Relaxed structures: Pnma PtSi(100) on Pm-3m BaSnO3(100)

5 cells of PtSi(100) on 6 of BaSnO3(100), with [001] along [011]; the film is strained by −1.7% and −3.0% in the plane and +2.8% along its normal. The learned potential PET-MAD placed the film on the substrate, for up to three pairs of terminations. DFT then relaxed up to 6 Å on each side of the interface, with the rest of the substrate held and the rest of the film rigid, and the same atoms of each slab alone.

The interface (30 Ba, 90 O, 50 Pt, 50 Si and 30 Sn atoms), relaxed in r2SCAN+rVV10:
250
Lattice="4.1233 4.1233 0 -12.3698 12.3698 0 0 0 48" pbc="T T F"
O 2.059 2.06 7.12
O -2.065 6.183 7.12
O 2.059 6.183 7.12
O -6.188 10.307 7.12
O -2.065 10.307 7.12
O -6.188 14.43 7.12
Ba -4.122 4.122 7.244
Ba 0.001 4.122 7.244
Ba -8.245 8.245 7.244
Ba -4.122 8.245 7.244
Ba -12.368 12.369 7.244
Ba -8.245 12.369 7.244
O 0 2.06 9.181
Sn 2.061 2.059 9.159
O -2.061 4.122 9.181
O 2.062 4.122 9.181
O -4.123 6.183 9.181
Sn -2.063 6.183 9.159
O 0 6.183 9.181
Sn 2.061 6.183 9.159
O -6.184 8.245 9.181
O -2.061 8.245 9.181
O -8.246 10.306 9.181
Sn -6.186 10.306 9.159
O -4.123 10.306 9.181
Sn -2.063 10.306 9.159
O -10.308 12.368 9.181
O -6.184 12.368 9.181
O -8.246 14.43 9.181
Sn -6.186 14.429 9.159
O -2.063 2.062 11.23
O 2.061 2.062 11.23
O -6.186 6.185 11.23
O -2.063 6.185 11.23
O -10.309 10.309 11.23
O -6.186 10.309 11.23
Ba -0.003 4.12 11.259
Ba 4.121 4.12 11.259
Ba -4.126 8.244 11.259
Ba -0.002 8.244 11.259
Ba -8.249 12.367 11.259
Ba -4.126 12.367 11.259
Sn -2.062 2.062 13.293
O 0 2.062 13.293
Sn 2.062 2.062 13.293
O -2.062 4.123 13.293
O 2.062 4.123 13.293
Sn -6.185 6.185 13.293
O -4.123 6.185 13.293
Sn -2.062 6.185 13.293
O 0 6.185 13.293
O -6.185 8.246 13.293
O -2.062 8.246 13.293
Sn -10.308 10.308 13.293
O -8.246 10.308 13.293
Sn -6.185 10.308 13.293
O -4.123 10.308 13.293
O -10.308 12.37 13.293
O -6.185 12.37 13.293
O -8.246 14.431 13.293
Ba 0 0 15.355
O -2.062 2.062 15.355
O 2.062 2.062 15.355
Ba -4.123 4.123 15.355
Ba 0 4.123 15.355
O -6.185 6.185 15.355
O -2.062 6.185 15.355
Ba -8.246 8.246 15.355
Ba -4.123 8.246 15.355
O -10.308 10.308 15.355
O -6.185 10.308 15.355
Ba -8.246 12.37 15.355
Sn -2.062 2.062 17.416
O 0 2.062 17.416
Sn 2.062 2.062 17.416
O -2.062 4.123 17.416
O 2.062 4.123 17.416
Sn -6.185 6.185 17.416
O -4.123 6.185 17.416
Sn -2.062 6.185 17.416
O 0 6.185 17.416
O -6.185 8.246 17.416
O -2.062 8.246 17.416
Sn -10.308 10.308 17.416
O -8.246 10.308 17.416
Sn -6.185 10.308 17.416
O -4.123 10.308 17.416
O -10.308 12.37 17.416
O -6.185 12.37 17.416
O -8.246 14.431 17.416
Ba 0 0 19.478
O -2.062 2.062 19.478
O 2.062 2.062 19.478
Ba -4.123 4.123 19.478
Ba 0 4.123 19.478
O -6.185 6.185 19.478
O -2.062 6.185 19.478
Ba -8.246 8.246 19.478
Ba -4.123 8.246 19.478
O -10.308 10.308 19.478
O -6.185 10.308 19.478
Ba -8.246 12.37 19.478
O -0.003 2.096 21.43
O -8.246 10.311 21.443
O -10.309 12.369 21.446
Sn -2.051 2.077 21.541
Sn 2.056 2.067 21.538
O -2.074 4.131 21.476
Sn -6.189 6.193 21.549
O -4.123 6.188 21.487
O -6.2 8.245 21.459
Sn -10.295 10.313 21.538
O 2.06 4.139 21.559
Sn -2.064 6.187 21.568
O 0.006 6.199 21.604
O -2.058 8.25 21.608
Sn -6.2 10.293 21.556
O -4.135 10.289 21.6
O -6.168 12.363 21.565
O -8.238 14.43 21.551
Ba 0.027 0.068 23.422
Ba -8.26 12.357 23.445
Ba -0.063 4.139 23.509
Ba -4.156 8.184 23.514
Ba -8.262 8.267 23.528
O -1.851 2.191 23.644
Ba -4.06 4.174 23.569
O -6.074 6.388 23.619
O -10.105 10.413 23.622
O -10.446 14.269 23.576
O -2.16 6.025 23.681
O -6.414 10.172 23.653
O 1.915 4.055 25.114
O -2.071 8.275 25.141
O -4.206 10.217 25.147
O -8.212 14.655 25.062
O 0.084 6.269 25.281
O -6.236 12.356 25.273
Sn -2.297 10.175 25.642
Sn 2 5.92 25.687
O -9.648 12.522 25.724
Sn -6.41 14.262 25.675
Sn -10.097 14.568 25.669
O -4.24 6.157 25.828
Sn -1.82 6.429 25.806
Sn -6.081 10.432 25.756
O 0.254 1.424 25.86
O -1.78 3.958 25.916
O -6.585 8.276 25.884
O -8.332 10.456 26.07
Si -8.911 11.748 26.974
Si 0.475 0.989 27.468
Si -4.196 5.965 27.477
Si -6.852 8.348 27.546
Si -1.822 3.795 27.569
Pt -11.105 11.204 28.151
Pt -2.264 10.317 28.331
Pt 2.214 2.601 28.393
Pt 2.505 5.643 28.359
Pt -2.578 7.423 28.419
Pt -5.381 10.069 28.423
Pt -0.288 5.206 28.633
Pt 0.183 8.047 28.567
Pt -7.615 12.586 28.649
Pt -4.813 12.835 28.59
Si -4.78 7.926 29.239
Si 0.101 3.017 29.328
Si -7.464 10.394 29.446
Si -9.804 12.869 29.361
Si -2.395 5.43 29.624
Si 3.366 3.832 30.14
Si -4.094 11.265 30.215
Si -1.598 8.753 30.3
Si 0.909 6.341 30.412
Si -6.452 13.808 30.356
Pt -6.025 6.883 31.14
Pt -0.992 1.887 31.222
Pt -10.977 11.873 31.207
Pt 1.792 2.3 31.314
Pt -5.626 9.705 31.336
Pt -3.553 4.396 31.436
Pt -3.207 7.226 31.364
Pt -8.419 9.341 31.411
Pt -8.112 12.198 31.445
Pt -0.687 4.733 31.471
Si 1.537 4.446 32.311
Si -3.443 9.424 32.305
Si -5.924 11.856 32.322
Si -8.411 14.398 32.299
Si -1.042 6.91 32.357
Si 0.664 1.119 33.187
Si -1.81 3.593 33.187
Si -4.284 6.067 33.187
Si -6.758 8.541 33.187
Si -9.232 11.015 33.187
Pt 2.256 2.715 34.236
Pt -0.218 5.189 34.236
Pt 2.602 5.539 34.166
Pt -2.692 7.663 34.236
Pt 0.129 8.013 34.166
Pt -5.166 10.137 34.236
Pt -2.345 10.487 34.166
Pt -7.64 12.611 34.236
Pt -4.819 12.961 34.166
Pt -7.293 15.435 34.166
Si 0.07 3.011 35.212
Si -2.404 5.485 35.212
Si -4.878 7.959 35.212
Si -7.352 10.433 35.212
Si -9.826 12.907 35.212
Si 3.336 3.812 36.107
Si 0.862 6.286 36.107
Si -1.612 8.76 36.107
Si -4.086 11.234 36.107
Si -6.56 13.708 36.107
Pt -1.073 1.88 37.013
Pt -3.547 4.354 37.013
Pt -6.021 6.828 37.013
Pt -8.495 9.302 37.013
Pt -10.969 11.776 37.013
Pt 1.747 2.227 37.098
Pt -0.727 4.701 37.098
Pt -3.201 7.175 37.098
Pt -5.675 9.649 37.098
Pt -8.149 12.123 37.098
Si 1.463 4.415 38.154
Si -1.011 6.889 38.154
Si -3.485 9.363 38.154
Si -5.959 11.837 38.154
Si -8.433 14.311 38.154
Si 0.672 1.149 39.012
Si -1.802 3.623 39.012
Si -4.276 6.097 39.012
Si -6.75 8.571 39.012
Si -9.224 11.045 39.012
Pt -1.473 1.478 39.893
Pt -3.947 3.952 39.893
Pt -6.421 6.426 39.893
Pt -8.895 8.9 39.893
Pt -11.369 11.374 39.893
Pt 2.234 2.716 40.015
Pt -0.24 5.189 40.015
Pt -2.714 7.663 40.015
Pt -5.188 10.137 40.015
Pt -7.662 12.611 40.015
Si 0.065 3.018 40.877
Si -2.409 5.492 40.877
Si -4.883 7.966 40.877
Si -7.357 10.44 40.877
Si -9.831 12.914 40.877

The strained slab of Pnma PtSi(100) alone (50 Pt and 50 Si atoms), relaxed in r2SCAN+rVV10:
100
Lattice="4.1233 4.1233 0 -12.3698 12.3698 0 0 0 26.88" pbc="T T F"
Si 0.629 1.131 6.729
Si -1.845 3.605 6.729
Si -4.319 6.079 6.729
Si -6.793 8.553 6.729
Si -9.267 11.027 6.729
Pt 2.559 5.534 7.58
Pt 0.085 8.008 7.58
Pt -2.389 10.482 7.58
Pt -4.863 12.956 7.58
Pt -7.337 15.43 7.58
Pt 2.143 2.645 7.815
Pt -0.331 5.119 7.815
Pt -2.805 7.593 7.815
Pt -5.279 10.066 7.815
Pt -7.753 12.54 7.815
Si -0.011 2.965 8.631
Si -2.485 5.439 8.631
Si -4.958 7.913 8.631
Si -7.432 10.387 8.631
Si -9.906 12.861 8.631
Si 3.401 3.902 9.462
Si 0.927 6.376 9.462
Si -1.547 8.85 9.462
Si -4.021 11.324 9.462
Si -6.495 13.798 9.462
Pt -1.008 1.967 10.574
Pt -3.482 4.441 10.574
Pt -5.956 6.915 10.574
Pt -8.43 9.389 10.574
Pt -10.904 11.863 10.574
Pt 1.815 2.316 10.666
Pt -0.659 4.79 10.666
Pt -3.133 7.264 10.666
Pt -5.607 9.738 10.666
Pt -8.081 12.212 10.666
Si 1.522 4.498 11.537
Si -0.952 6.972 11.537
Si -3.426 9.446 11.537
Si -5.9 11.92 11.537
Si -8.374 14.394 11.537
Si 0.663 1.159 12.429
Si -1.811 3.633 12.429
Si -4.285 6.107 12.429
Si -6.759 8.581 12.429
Si -9.233 11.055 12.429
Pt 2.601 5.579 13.408
Pt 0.127 8.053 13.408
Pt -2.347 10.527 13.408
Pt -4.821 13.001 13.408
Pt -7.295 15.475 13.408
Pt 2.255 2.755 13.478
Pt -0.219 5.229 13.478
Pt -2.693 7.703 13.478
Pt -5.167 10.177 13.478
Pt -7.641 12.651 13.478
Si 0.069 3.051 14.454
Si -2.405 5.525 14.454
Si -4.879 7.999 14.454
Si -7.353 10.473 14.454
Si -9.827 12.947 14.454
Si 3.334 3.852 15.349
Si 0.861 6.326 15.349
Si -1.613 8.8 15.349
Si -4.087 11.274 15.349
Si -6.561 13.748 15.349
Pt -1.075 1.92 16.255
Pt 1.746 2.267 16.34
Pt -3.549 4.394 16.255
Pt -0.728 4.741 16.34
Pt -6.023 6.868 16.255
Pt -3.202 7.215 16.34
Pt -8.497 9.342 16.255
Pt -5.676 9.689 16.34
Pt -10.971 11.816 16.255
Pt -8.15 12.163 16.34
Si 1.462 4.455 17.396
Si -1.012 6.929 17.396
Si -3.486 9.403 17.396
Si -5.96 11.877 17.396
Si -8.434 14.351 17.396
Si 0.671 1.189 18.254
Si -1.803 3.663 18.254
Si -4.277 6.137 18.254
Si -6.751 8.611 18.254
Si -9.225 11.085 18.254
Pt -1.475 1.518 19.135
Pt -3.949 3.992 19.135
Pt -6.423 6.466 19.135
Pt -8.897 8.94 19.135
Pt -11.371 11.414 19.135
Pt 2.232 2.755 19.257
Pt -0.242 5.229 19.257
Pt -2.716 7.703 19.257
Pt -5.189 10.177 19.257
Pt -7.663 12.651 19.257
Si 0.064 3.058 20.119
Si -2.41 5.532 20.119
Si -4.884 8.006 20.119
Si -7.358 10.48 20.119
Si -9.832 12.954 20.119

The interface (30 Ba, 90 O, 50 Pt, 50 Si and 30 Sn atoms), relaxed in r2SCAN+rVV10:
250
Lattice="4.1233 4.1233 0 -12.3698 12.3698 0 0 0 48" pbc="T T F"
O -0.001 2.059 6.793
Sn 2.06 2.06 6.811
O -2.059 4.122 6.793
O 2.064 4.122 6.793
O -4.124 6.182 6.793
Sn -2.063 6.184 6.811
O -0.001 6.182 6.793
Sn 2.06 6.184 6.811
O -6.182 8.245 6.793
O -2.059 8.245 6.793
O -8.248 10.306 6.793
Sn -6.187 10.307 6.811
O -4.124 10.306 6.793
Sn -2.063 10.307 6.811
O -10.306 12.368 6.793
O -6.182 12.368 6.793
O -8.248 14.429 6.793
Sn -6.187 14.43 6.811
O 2.062 2.061 8.838
Ba -0.002 4.12 8.784
Ba 4.122 4.12 8.784
O -2.062 6.184 8.838
O 2.062 6.184 8.838
Ba -4.125 8.243 8.784
Ba -0.002 8.243 8.784
O -6.185 10.307 8.838
O -2.062 10.307 8.838
Ba -8.248 12.366 8.784
Ba -4.125 12.366 8.784
O -6.185 14.43 8.838
O 0.001 2.061 10.894
Sn 2.062 2.06 10.899
O -2.059 4.122 10.894
O 2.064 4.122 10.894
O -4.122 6.184 10.894
Sn -2.061 6.183 10.899
O 0.001 6.184 10.894
Sn 2.062 6.183 10.899
O -6.183 8.245 10.894
O -2.059 8.245 10.894
O -8.246 10.308 10.894
Sn -6.184 10.306 10.899
O -4.123 10.308 10.894
Sn -2.061 10.306 10.899
O -10.306 12.368 10.894
O -6.183 12.368 10.894
O -8.246 14.431 10.894
Sn -6.184 14.43 10.899
Ba 0 0 12.954
O -2.062 2.062 12.954
O 2.062 2.062 12.954
Ba -4.123 4.123 12.954
Ba 0 4.123 12.954
O -6.185 6.185 12.954
O -2.062 6.185 12.954
Ba -8.246 8.246 12.954
Ba -4.123 8.246 12.954
O -10.308 10.308 12.954
O -6.185 10.308 12.954
Ba -8.246 12.37 12.954
Sn -2.062 2.062 15.016
O 0 2.062 15.016
Sn 2.062 2.062 15.016
O -2.062 4.123 15.016
O 2.062 4.123 15.016
Sn -6.185 6.185 15.016
O -4.123 6.185 15.016
Sn -2.062 6.185 15.016
O 0 6.185 15.016
O -6.185 8.246 15.016
O -2.062 8.246 15.016
Sn -10.308 10.308 15.016
O -8.246 10.308 15.016
Sn -6.185 10.308 15.016
O -4.123 10.308 15.016
O -10.308 12.37 15.016
O -6.185 12.37 15.016
O -8.246 14.431 15.016
Ba 0 0 17.077
O -2.062 2.062 17.077
O 2.062 2.062 17.077
Ba -4.123 4.123 17.077
Ba 0 4.123 17.077
O -6.185 6.185 17.077
O -2.062 6.185 17.077
Ba -8.246 8.246 17.077
Ba -4.123 8.246 17.077
O -10.308 10.308 17.077
O -6.185 10.308 17.077
Ba -8.246 12.37 17.077
Sn -2.062 2.062 19.139
O 0 2.062 19.139
Sn 2.062 2.062 19.139
O -2.062 4.123 19.139
O 2.062 4.123 19.139
Sn -6.185 6.185 19.139
O -4.123 6.185 19.139
Sn -2.062 6.185 19.139
O 0 6.185 19.139
O -6.185 8.246 19.139
O -2.062 8.246 19.139
Sn -10.308 10.308 19.139
O -8.246 10.308 19.139
Sn -6.185 10.308 19.139
O -4.123 10.308 19.139
O -10.308 12.37 19.139
O -6.185 12.37 19.139
O -8.246 14.431 19.139
Ba -8.243 8.25 21.142
Ba -0.003 4.121 21.206
Ba 4.121 4.124 21.167
O 2.06 6.184 21.175
Ba -4.127 8.248 21.197
Ba 0 8.246 21.168
O -6.183 10.31 21.234
O -2.036 10.276 21.172
Ba -8.247 12.367 21.196
O -6.218 14.459 21.171
O -2.077 6.198 21.277
O -10.3 14.416 21.275
Sn 2.055 6.179 23.194
O -6.145 8.213 23.249
O -8.28 10.329 23.239
O -4.085 10.332 23.244
Sn -2.073 10.312 23.182
Sn -6.183 14.422 23.18
O -0.049 2.049 23.319
O -2.053 4.075 23.32
O 2.052 4.163 23.317
Sn -2.069 6.195 23.347
O 0.038 6.201 23.316
Sn -6.173 10.321 23.296
O -6.188 12.409 23.252
Sn -10.3 14.426 23.345
O -4.184 6.172 23.381
O -2.077 8.303 23.395
O -10.302 12.31 23.386
O -8.192 14.443 23.382
Ba -8.203 8.299 25.076
Ba -0.016 0.048 25.218
Ba -4.07 4.111 25.22
O 2.028 2.064 25.311
O -2.064 6.146 25.312
O -6.202 10.295 25.27
Ba -0.019 4.103 25.503
Ba -4.175 8.221 25.574
Ba -8.276 12.322 25.569
O 2.036 6.164 25.824
O -2.369 10.561 25.942
O -5.947 14.143 25.933
Si 1.948 6.088 27.501
Si -2.857 10.81 27.521
Si -5.705 13.658 27.515
Pt -5.217 11.299 27.966
Si -0.759 8.383 28.17
Si -8.137 15.764 28.174
Pt 2.026 3.97 28.636
Pt -0.175 6.175 28.623
Pt -0.767 3.384 28.806
Pt -5.796 8.373 28.837
Pt -2.949 8.826 28.816
Pt -8.148 10.725 28.834
Pt -7.691 13.572 28.809
Pt -3.304 5.872 28.971
Pt -10.649 13.218 28.97
Si -8.05 8.471 29.414
Si -0.455 1.283 29.736
Si -2.872 3.694 29.73
Si -5.448 6.292 29.803
Si -10.229 11.073 29.799
Si 0.437 4.595 30.591
Si -2.019 7.079 30.589
Si -4.557 9.541 30.598
Si -6.988 11.971 30.598
Si -9.448 14.51 30.586
Pt -4.79 11.738 31.504
Pt 2.627 4.317 31.636
Pt 0.158 6.786 31.632
Pt -1.139 3.021 31.726
Pt -6.077 7.942 31.745
Pt -2.324 9.258 31.687
Pt -8.588 10.454 31.744
Pt -7.272 14.206 31.684
Pt -3.613 5.489 31.784
Pt -11.042 12.919 31.782
Si 1.039 2.733 32.639
Si -1.428 5.201 32.638
Si -3.913 7.673 32.65
Si -6.382 10.149 32.616
Si -8.858 12.618 32.649
Si 1.829 5.986 33.522
Si -0.644 8.46 33.522
Si -3.118 10.934 33.522
Si -5.592 13.408 33.522
Si -8.066 15.882 33.522
Pt 2.119 3.808 34.5
Pt -0.355 6.282 34.5
Pt -2.829 8.756 34.5
Pt -5.303 11.23 34.5
Pt -7.777 13.704 34.5
Pt -0.702 3.459 34.571
Pt -3.176 5.933 34.571
Pt -5.65 8.407 34.571
Pt -8.123 10.881 34.571
Pt -10.598 13.355 34.571
Si -0.414 1.281 35.547
Si -2.888 3.755 35.547
Si -5.362 6.229 35.547
Si -7.836 8.703 35.547
Si -10.31 11.177 35.547
Si 0.378 4.555 36.441
Si -2.096 7.029 36.441
Si -4.57 9.503 36.441
Si -7.044 11.977 36.441
Si -9.518 14.451 36.441
Pt 2.566 4.273 37.347
Pt 0.092 6.747 37.347
Pt -2.382 9.221 37.347
Pt -4.856 11.695 37.347
Pt -7.33 14.169 37.347
Pt -1.211 2.97 37.432
Pt -3.684 5.444 37.432
Pt -6.158 7.918 37.432
Pt -8.632 10.392 37.432
Pt -11.106 12.866 37.432
Si 0.979 2.685 38.489
Si -1.495 5.159 38.489
Si -3.969 7.633 38.489
Si -6.443 10.107 38.489
Si -8.917 12.581 38.489
Si 1.838 6.016 39.347
Si -0.636 8.49 39.347
Si -3.11 10.964 39.347
Si -5.584 13.438 39.347
Si -8.058 15.912 39.347
Pt 2.166 3.871 40.227
Pt -0.308 6.345 40.227
Pt -2.782 8.819 40.227
Pt -5.256 11.293 40.227
Pt -7.73 13.767 40.227
Pt -0.724 3.459 40.349
Pt -3.198 5.933 40.349
Pt -5.672 8.407 40.349
Pt -8.146 10.881 40.349
Pt -10.62 13.355 40.349
Si -0.419 1.288 41.212
Si -2.893 3.762 41.212
Si -5.367 6.236 41.212
Si -7.841 8.71 41.212
Si -10.315 11.183 41.212
